Relaxed structures from a DFT study of NF3 adsorbed on α-cristobalite SiO2(101) with 4.9 Si-CH3 per nm²

They can include metastable forms and reference structures, such as a clean host or a free molecule. Learned potentials proposed many of the starting structures, and made any amorphous part.

A slab (C8F3H32NO56Si32), relaxed in r2SCAN+rVV10 with the first 40 atoms held:
132
Lattice="12.8567 0 0 -2.0524 12.6918 0 0 0 26" pbc="T T F"
H 7.08 2.814 5
H 3.353 5.987 5
H -0.375 9.16 5
H 8.755 12.333 5
H 1.73 0.184 5.474
H 10.859 3.357 5.474
H 7.132 6.53 5.474
H 3.405 9.703 5.474
O 5.86 1.102 6.332
O 2.133 4.275 6.332
O 11.262 7.448 6.332
O 7.535 10.621 6.332
Si 6.589 2.542 6.355
Si 2.862 5.715 6.355
Si -0.866 8.888 6.355
Si 8.264 12.061 6.355
Si 2.254 0.294 6.843
O 9.267 0.518 6.773
Si 11.383 3.467 6.843
O 5.539 3.691 6.773
Si 7.656 6.64 6.843
O 1.812 6.864 6.773
Si 3.929 9.813 6.843
O 10.941 10.037 6.773
O 0 2.816 6.898
O 9.129 5.989 6.898
O 5.402 9.162 6.898
O 1.675 12.335 6.898
Si 5.232 0.017 7.345
O 2.383 1.84 7.29
Si 1.505 3.19 7.345
O 11.512 5.013 7.29
Si 10.634 6.363 7.345
O 7.785 8.186 7.29
Si 6.907 9.536 7.345
O 4.058 11.358 7.29
O 7.806 2.577 7.414
O 4.078 5.75 7.414
O 0.351 8.923 7.414
O 9.48 12.096 7.414
Si 9.104 1.719 7.846
Si 5.375 4.893 7.839
Si 1.648 8.066 7.841
Si 10.777 11.239 7.84
O 10.408 2.673 7.865
O 6.68 5.845 7.865
O 2.954 9.018 7.865
O -0.774 12.191 7.865
O 5.275 0.631 8.842
O 1.552 3.81 8.841
O 10.671 6.985 8.841
O 6.957 10.147 8.841
O 8.902 1.13 9.334
O 5.155 4.289 9.316
O 1.433 7.467 9.321
O 10.562 10.636 9.318
Si 4.741 0.357 10.339
O 0.262 2.099 10.334
Si 1.016 3.526 10.335
Si 10.146 6.703 10.34
Si 6.42 9.881 10.338
O 9.406 5.269 10.351
O 5.66 8.459 10.373
O 1.94 11.62 10.363
O 5.39 11.053 10.745
Si 9.537 1.276 10.812
O 3.707 1.52 10.766
O 7.275 3.764 10.803
Si 5.811 4.443 10.78
O -0.019 4.685 10.773
O 3.55 6.932 10.813
Si 2.087 7.613 10.788
O 9.107 7.856 10.787
O -0.175 10.104 10.812
Si -1.639 10.785 10.785
O 11.003 0.6 10.86
O 5.97 5.996 11.208
O 2.24 9.163 11.228
O -1.485 12.337 11.217
Si 12.509 0.982 11.341
O 9.679 2.825 11.261
Si 8.757 4.161 11.343
Si 5.037 7.32 11.344
Si 1.311 10.493 11.345
O 5.953 0.392 11.413
O 2.222 3.549 11.417
O 11.363 6.734 11.408
O 7.632 9.912 11.412
O 4.843 3.697 11.833
O 1.122 6.858 11.837
O 10.252 10.034 11.835
Si 5.214 12.231 11.849
O 8.563 0.516 11.854
Si 3.55 2.717 11.854
Si -0.179 5.888 11.854
Si 8.949 9.068 11.861
C 12.492 1.59 13.081
C 8.63 4.793 13.07
H 7.976 5.668 13.073
C 4.953 7.861 13.107
C 1.22 11.066 13.096
H 11.71 2.344 13.19
H 0.391 11.767 13.208
H 4.081 8.5 13.258
H 0.58 2.051 13.37
H 5.834 8.421 13.421
H 2.13 11.569 13.426
H 9.589 5.09 13.494
C 5.013 11.54 13.544
C 3.411 2.084 13.578
C -0.35 5.266 13.579
C 8.782 8.472 13.595
H 4.246 10.766 13.564
H 2.632 1.331 13.692
H 8.178 4.044 13.722
H 11.696 4.547 13.688
H 7.932 7.805 13.737
H 12.28 0.775 13.777
H 4.848 6.992 13.762
H 1.035 10.22 13.763
H 4.36 1.629 13.87
H 0.576 4.775 13.887
H 9.685 7.933 13.888
H 5.951 11.091 13.877
H 3.204 2.901 14.273
H -0.533 6.094 14.268
H 8.665 9.321 14.272
H 4.737 12.313 14.263
N 9.493 1.681 14.509
F 9.793 0.379 14.854
F 8.155 1.759 14.856
F 10.088 2.388 15.542

A slab (C8F3H32NO56Si32), relaxed in r2SCAN+rVV10 with the first 40 atoms held:
132
Lattice="12.8567 0 0 -2.0524 12.6918 0 0 0 26" pbc="T T F"
H 7.08 2.814 5
H 3.353 5.987 5
H -0.375 9.16 5
H 8.755 12.333 5
H 1.73 0.184 5.474
H 10.859 3.357 5.474
H 7.132 6.53 5.474
H 3.405 9.703 5.474
O 5.86 1.102 6.332
O 2.133 4.275 6.332
O 11.262 7.448 6.332
O 7.535 10.621 6.332
Si 6.589 2.542 6.355
Si 2.862 5.715 6.355
Si -0.866 8.888 6.355
Si 8.264 12.061 6.355
Si 2.254 0.294 6.843
O 9.267 0.518 6.773
Si 11.383 3.467 6.843
O 5.539 3.691 6.773
Si 7.656 6.64 6.843
O 1.812 6.864 6.773
Si 3.929 9.813 6.843
O 10.941 10.037 6.773
O 0 2.816 6.898
O 9.129 5.989 6.898
O 5.402 9.162 6.898
O 1.675 12.335 6.898
Si 5.232 0.017 7.345
O 2.383 1.84 7.29
Si 1.505 3.19 7.345
O 11.512 5.013 7.29
Si 10.634 6.363 7.345
O 7.785 8.186 7.29
Si 6.907 9.536 7.345
O 4.058 11.358 7.29
O 7.806 2.577 7.414
O 4.078 5.75 7.414
O 0.351 8.923 7.414
O 9.48 12.096 7.414
Si 9.104 1.719 7.843
Si 5.375 4.893 7.841
Si 1.648 8.066 7.841
Si 10.777 11.239 7.841
O 10.408 2.674 7.865
O 6.681 5.846 7.865
O 2.954 9.018 7.865
O -0.774 12.191 7.865
O 5.272 0.633 8.841
O 1.548 3.815 8.838
O 10.674 6.976 8.842
O 6.952 10.149 8.842
O 8.907 1.121 9.326
O 5.162 4.294 9.32
O 1.436 7.471 9.323
O 10.559 10.643 9.322
Si 4.73 0.366 10.337
O 0.242 2.115 10.331
Si 1.003 3.54 10.33
Si 10.135 6.717 10.34
Si 6.411 9.889 10.339
O 9.372 5.296 10.377
O 5.655 8.464 10.372
O 1.922 11.632 10.362
O 5.381 11.062 10.748
Si 9.537 1.281 10.805
O 3.698 1.534 10.757
O 7.267 3.764 10.833
Si 5.806 4.449 10.792
O -0.028 4.705 10.761
O 3.544 6.944 10.832
Si 2.08 7.625 10.794
O 9.111 7.893 10.754
O -0.19 10.111 10.825
Si -1.649 10.8 10.791
O 11 0.601 10.876
O 9.69 2.835 11.23
O 5.963 6.002 11.221
O 2.23 9.177 11.23
O -1.487 12.354 11.216
Si 12.504 0.998 11.347
Si 1.299 10.505 11.348
O 5.938 0.399 11.413
O 2.208 3.563 11.412
Si 8.755 4.16 11.357
O 11.347 6.746 11.413
Si 5.035 7.331 11.352
O 7.619 9.923 11.42
O 8.549 0.538 11.843
Si 3.533 2.726 11.849
O 4.827 3.705 11.837
O 1.107 6.874 11.84
O 10.234 10.061 11.845
Si 5.207 12.247 11.847
Si -0.191 5.901 11.851
Si 8.941 9.079 11.853
C 12.522 1.614 13.092
C 8.677 4.716 13.115
C 4.962 7.89 13.109
C 1.21 11.083 13.099
H 7.832 5.395 13.25
H 4.147 8.606 13.233
H 0.366 11.767 13.212
H 11.577 2.108 13.328
H 0.465 2.336 13.256
H 9.58 5.237 13.435
H 5.883 8.372 13.438
H 2.109 11.609 13.419
C 3.365 2.087 13.567
C -0.368 5.265 13.57
H 7.997 7.654 13.631
C 8.774 8.415 13.562
H 4.168 10.893 13.62
C 5.014 11.577 13.55
H 2.554 1.366 13.665
H 11.71 4.506 13.652
H 12.662 0.793 13.797
H 8.524 3.858 13.774
H 4.765 7.041 13.767
H 1.049 10.237 13.771
H 5.911 11.025 13.838
F 8.457 11.879 13.843
H 4.293 1.595 13.868
H 0.573 4.82 13.898
H 9.717 7.957 13.869
H 3.18 2.907 14.265
H -0.609 6.08 14.256
H 8.539 9.21 14.271
H 4.867 12.38 14.274
F 9.594 0.822 14.882
N 8.453 12.496 15.078
F 7.713 11.6 15.834

A slab (C8F3H32NO56Si32), relaxed in r2SCAN+rVV10 with the first 40 atoms held:
132
Lattice="12.8567 0 0 -2.0524 12.6918 0 0 0 26" pbc="T T F"
H 7.08 2.814 5
H 3.353 5.987 5
H -0.375 9.16 5
H 8.755 12.333 5
H 1.73 0.184 5.474
H 10.859 3.357 5.474
H 7.132 6.53 5.474
H 3.405 9.703 5.474
O 5.86 1.102 6.332
O 2.133 4.275 6.332
O 11.262 7.448 6.332
O 7.535 10.621 6.332
Si 6.589 2.542 6.355
Si 2.862 5.715 6.355
Si -0.866 8.888 6.355
Si 8.264 12.061 6.355
Si 2.254 0.294 6.843
O 9.267 0.518 6.773
Si 11.383 3.467 6.843
O 5.539 3.691 6.773
Si 7.656 6.64 6.843
O 1.812 6.864 6.773
Si 3.929 9.813 6.843
O 10.941 10.037 6.773
O 0 2.816 6.898
O 9.129 5.989 6.898
O 5.402 9.162 6.898
O 1.675 12.335 6.898
Si 5.232 0.017 7.345
O 2.383 1.84 7.29
Si 1.505 3.19 7.345
O 11.512 5.013 7.29
Si 10.634 6.363 7.345
O 7.785 8.186 7.29
Si 6.907 9.536 7.345
O 4.058 11.358 7.29
O 7.806 2.577 7.414
O 4.078 5.75 7.414
O 0.351 8.923 7.414
O 9.48 12.096 7.414
Si 9.103 1.72 7.841
Si 5.375 4.893 7.841
Si 1.65 8.066 7.843
Si 10.777 11.239 7.84
O 10.408 2.672 7.865
O 6.681 5.845 7.865
O 2.953 9.02 7.864
O -0.774 12.191 7.865
O 5.269 0.628 8.843
O 1.55 3.805 8.841
O 10.674 6.978 8.842
O 6.951 10.16 8.838
O 8.89 1.123 9.322
O 5.158 4.295 9.321
O 1.452 7.469 9.327
O 10.565 10.639 9.32
Si 4.736 0.366 10.343
Si 1.01 3.536 10.337
Si 10.133 6.706 10.337
O 5.649 8.457 10.332
Si 6.408 9.882 10.331
O 0.26 2.108 10.363
O 9.379 5.281 10.361
O 1.927 11.633 10.381
O -0.028 4.7 10.749
O 11.001 0.594 10.824
Si 9.538 1.274 10.792
O 3.709 1.538 10.765
O 7.267 3.76 10.823
Si 5.808 4.451 10.79
Si 2.085 7.62 10.805
O 9.102 7.873 10.761
O -0.184 10.107 10.828
Si -1.646 10.79 10.791
O 5.377 11.046 10.764
O 3.549 6.942 10.869
O 9.688 2.826 11.228
O 5.972 6.004 11.214
O 2.232 9.171 11.242
O -1.49 12.342 11.223
Si 12.492 0.98 11.347
Si 8.756 4.153 11.347
Si 5.052 7.339 11.346
O 5.952 0.399 11.413
O 2.218 3.573 11.416
O 11.344 6.737 11.413
O 7.615 9.905 11.411
Si 1.302 10.501 11.359
O 8.569 0.522 11.839
O 4.833 3.714 11.843
Si -0.194 5.89 11.844
O 1.101 6.865 11.837
O 10.234 10.044 11.836
Si 3.54 2.733 11.855
Si 8.939 9.067 11.85
Si 5.216 12.243 11.852
C 12.414 1.548 13.1
C 8.668 4.728 13.098
C 5.056 7.95 13.089
C 1.212 11.065 13.114
H 11.592 2.256 13.221
H 7.819 5.405 13.217
H 0.389 11.773 13.229
H 4.151 8.529 13.283
H 5.912 8.594 13.293
H 0.474 2.042 13.425
H 9.564 5.261 13.416
H 2.126 11.559 13.447
C 3.372 2.09 13.572
H 11.63 4.548 13.634
C -0.379 5.227 13.553
C 8.776 8.43 13.57
C 5.039 11.61 13.572
H 2.578 1.348 13.661
H 7.976 7.697 13.669
H 4.25 10.864 13.659
H 12.228 0.701 13.764
H 8.516 3.88 13.769
H 0.517 4.671 13.835
H 5.08 7.119 13.796
H 1.02 10.217 13.774
H 4.308 1.617 13.878
H 9.711 7.953 13.872
H 5.975 11.147 13.894
F 2.909 5.704 14.208
H 3.163 2.903 14.27
H -0.519 6.036 14.274
H 8.577 9.248 14.266
H 4.816 12.428 14.261
F 1.983 7.584 14.666
N 2.296 6.374 15.251
F 3.38 6.715 16.04

A slab (C8F3H32NO56Si32), relaxed in r2SCAN+rVV10 with the first 40 atoms held:
132
Lattice="12.8567 0 0 -2.0524 12.6918 0 0 0 26" pbc="T T F"
H 7.08 2.814 5
H 3.353 5.987 5
H -0.375 9.16 5
H 8.755 12.333 5
H 1.73 0.184 5.474
H 10.859 3.357 5.474
H 7.132 6.53 5.474
H 3.405 9.703 5.474
O 5.86 1.102 6.332
O 2.133 4.275 6.332
O 11.262 7.448 6.332
O 7.535 10.621 6.332
Si 6.589 2.542 6.355
Si 2.862 5.715 6.355
Si -0.866 8.888 6.355
Si 8.264 12.061 6.355
Si 2.254 0.294 6.843
O 9.267 0.518 6.773
Si 11.383 3.467 6.843
O 5.539 3.691 6.773
Si 7.656 6.64 6.843
O 1.812 6.864 6.773
Si 3.929 9.813 6.843
O 10.941 10.037 6.773
O 0 2.816 6.898
O 9.129 5.989 6.898
O 5.402 9.162 6.898
O 1.675 12.335 6.898
Si 5.232 0.017 7.345
O 2.383 1.84 7.29
Si 1.505 3.19 7.345
O 11.512 5.013 7.29
Si 10.634 6.363 7.345
O 7.785 8.186 7.29
Si 6.907 9.536 7.345
O 4.058 11.358 7.29
O 7.806 2.577 7.414
O 4.078 5.75 7.414
O 0.351 8.923 7.414
O 9.48 12.096 7.414
Si 9.102 1.72 7.839
Si 5.375 4.893 7.841
Si 1.648 8.066 7.84
Si 10.778 11.238 7.845
O 10.408 2.672 7.866
O 6.681 5.845 7.865
O 2.954 9.018 7.865
O -0.774 12.191 7.865
O 5.279 0.636 8.841
O 1.544 3.811 8.841
O 10.683 6.975 8.841
O 6.95 10.151 8.842
O 8.883 1.116 9.316
O 5.161 4.293 9.32
O 1.434 7.463 9.318
O 10.576 10.648 9.332
Si 4.746 0.35 10.336
O 0.279 2.09 10.346
Si 1.018 3.525 10.34
Si 10.149 6.703 10.338
Si 6.419 9.873 10.339
O 1.943 11.612 10.335
O 9.392 5.279 10.368
O 5.672 8.443 10.362
O 11.005 0.588 10.801
Si 9.54 1.267 10.781
O 3.708 1.505 10.777
O 7.279 3.756 10.81
Si 5.815 4.436 10.788
O -0.023 4.675 10.789
O 3.554 6.929 10.81
Si 2.09 7.608 10.784
O 9.117 7.872 10.752
Si -1.642 10.791 10.809
O 5.383 11.032 10.77
O -0.177 10.116 10.854
O 9.697 2.819 11.213
O 5.969 5.986 11.23
O 2.242 9.159 11.22
Si 12.487 0.984 11.34
Si 8.766 4.145 11.342
Si 5.041 7.317 11.344
Si 1.328 10.497 11.341
O -1.5 12.34 11.259
O 5.954 0.374 11.416
O 2.234 3.556 11.409
O 11.362 6.734 11.411
O 7.632 9.908 11.411
O 8.574 0.518 11.833
O 4.851 3.679 11.836
O 1.125 6.854 11.833
Si 3.549 2.71 11.856
Si -0.179 5.889 11.86
Si 8.944 9.055 11.851
O 10.242 10.03 11.851
Si 5.227 12.232 11.855
C 12.363 1.618 13.066
H 11.721 2.501 13.067
C 8.678 4.696 13.102
C 4.949 7.891 13.095
C 1.304 11.104 13.081
H 7.818 5.353 13.24
H 4.12 8.593 13.206
H 0.525 11.861 13.186
H 9.568 5.24 13.419
H 5.859 8.394 13.425
H 2.249 11.56 13.375
H 0.468 1.903 13.494
C 3.38 2.092 13.582
C -0.346 5.296 13.595
H 7.968 7.615 13.588
C 8.747 8.378 13.552
C 5.083 11.603 13.58
H 11.899 0.876 13.717
H 2.569 1.373 13.693
H 11.662 4.628 13.738
H 4.305 10.849 13.692
H 8.551 3.834 13.761
H 4.764 7.046 13.761
H 1.085 10.289 13.774
H 4.306 1.602 13.889
H 0.558 4.76 13.891
H 9.681 7.917 13.879
H 6.033 11.151 13.878
H 3.197 2.922 14.269
H -0.466 6.147 14.271
H 8.491 9.162 14.266
H 4.872 12.42 14.273
N -1.703 11.236 14.502
F -1.401 9.938 14.859
F 9.821 11.32 14.869
F -1.093 11.954 15.519

A slab (C8F3H32NO56Si32), relaxed in r2SCAN+rVV10 with the first 40 atoms held:
132
Lattice="12.8567 0 0 -2.0524 12.6918 0 0 0 26" pbc="T T F"
H 7.08 2.814 5
H 3.353 5.987 5
H -0.375 9.16 5
H 8.755 12.333 5
H 1.73 0.184 5.474
H 10.859 3.357 5.474
H 7.132 6.53 5.474
H 3.405 9.703 5.474
O 5.86 1.102 6.332
O 2.133 4.275 6.332
O 11.262 7.448 6.332
O 7.535 10.621 6.332
Si 6.589 2.542 6.355
Si 2.862 5.715 6.355
Si -0.866 8.888 6.355
Si 8.264 12.061 6.355
Si 2.254 0.294 6.843
O 9.267 0.518 6.773
Si 11.383 3.467 6.843
O 5.539 3.691 6.773
Si 7.656 6.64 6.843
O 1.812 6.864 6.773
Si 3.929 9.813 6.843
O 10.941 10.037 6.773
O 0 2.816 6.898
O 9.129 5.989 6.898
O 5.402 9.162 6.898
O 1.675 12.335 6.898
Si 5.232 0.017 7.345
O 2.383 1.84 7.29
Si 1.505 3.19 7.345
O 11.512 5.013 7.29
Si 10.634 6.363 7.345
O 7.785 8.186 7.29
Si 6.907 9.536 7.345
O 4.058 11.358 7.29
O 7.806 2.577 7.414
O 4.078 5.75 7.414
O 0.351 8.923 7.414
O 9.48 12.096 7.414
Si 9.105 1.721 7.843
Si 5.374 4.892 7.843
Si 1.648 8.065 7.844
Si 10.778 11.238 7.84
O 10.41 2.672 7.866
O 6.68 5.844 7.865
O 2.953 9.018 7.865
O -0.775 12.192 7.866
O 5.26 0.631 8.843
O 1.568 3.836 8.822
O 10.671 6.972 8.844
O 6.946 10.143 8.845
O 8.916 1.128 9.332
O 5.155 4.291 9.321
O 1.43 7.471 9.325
O 10.556 10.651 9.323
O 0.271 2.098 10.249
Si 4.728 0.353 10.342
Si 1.008 3.543 10.301
Si 10.124 6.709 10.34
Si 6.411 9.876 10.345
O 9.347 5.293 10.363
O 5.65 8.452 10.379
O 1.946 11.605 10.369
O -0.052 4.683 10.711
Si 9.527 1.3 10.815
O 3.679 1.502 10.777
O 7.249 3.757 10.843
Si 5.784 4.435 10.8
O 3.531 6.934 10.837
Si 2.063 7.603 10.805
O 9.107 7.888 10.759
O -0.187 10.115 10.819
Si -1.651 10.785 10.794
O 5.383 11.052 10.757
O 11.004 0.642 10.897
Si 12.53 0.993 11.247
O 5.939 5.986 11.237
O -1.493 12.347 11.217
O 9.671 2.847 11.253
O 2.207 9.149 11.261
O 5.947 0.4 11.407
O 2.198 3.56 11.389
Si 8.732 4.173 11.361
O 11.332 6.712 11.419
Si 5.021 7.324 11.361
O 7.62 9.913 11.421
Si 1.3 10.495 11.362
O 8.555 0.533 11.847
O 4.809 3.675 11.838
Si -0.208 5.851 11.835
O 1.09 6.827 11.833
O 10.238 10.046 11.842
Si 3.505 2.708 11.856
Si 8.94 9.071 11.865
Si 5.207 12.24 11.85
F -0.226 1.608 12.71
C 8.652 4.749 13.111
C 4.946 7.892 13.114
C 1.203 11.089 13.103
H 7.849 5.479 13.222
H 4.111 8.583 13.24
H 0.427 11.851 13.195
H 9.579 5.216 13.447
H 5.854 8.406 13.432
H 11.706 4.34 13.517
C -0.383 5.116 13.512
H 2.14 11.524 13.452
C 3.259 2.101 13.573
C 8.786 8.414 13.574
H 4.232 10.856 13.64
C 5.028 11.597 13.564
H 2.331 1.534 13.667
H 7.964 7.707 13.676
H 8.432 3.908 13.773
H 0.559 4.646 13.804
H 4.781 7.043 13.781
H 9.709 7.899 13.848
H 0.941 10.264 13.77
H 4.088 1.465 13.887
H 5.958 11.125 13.885
H 9.34 1.049 14.214
H 10.918 1.871 14.324
H 3.204 2.946 14.263
H -0.638 5.865 14.264
H 8.633 9.23 14.281
H 4.803 12.405 14.264
N 8.922 12.517 14.304
C 10.309 1.056 14.71
F 8.17 11.5 14.962
F 10.116 12.5 15.055
H 10.21 1.107 15.794
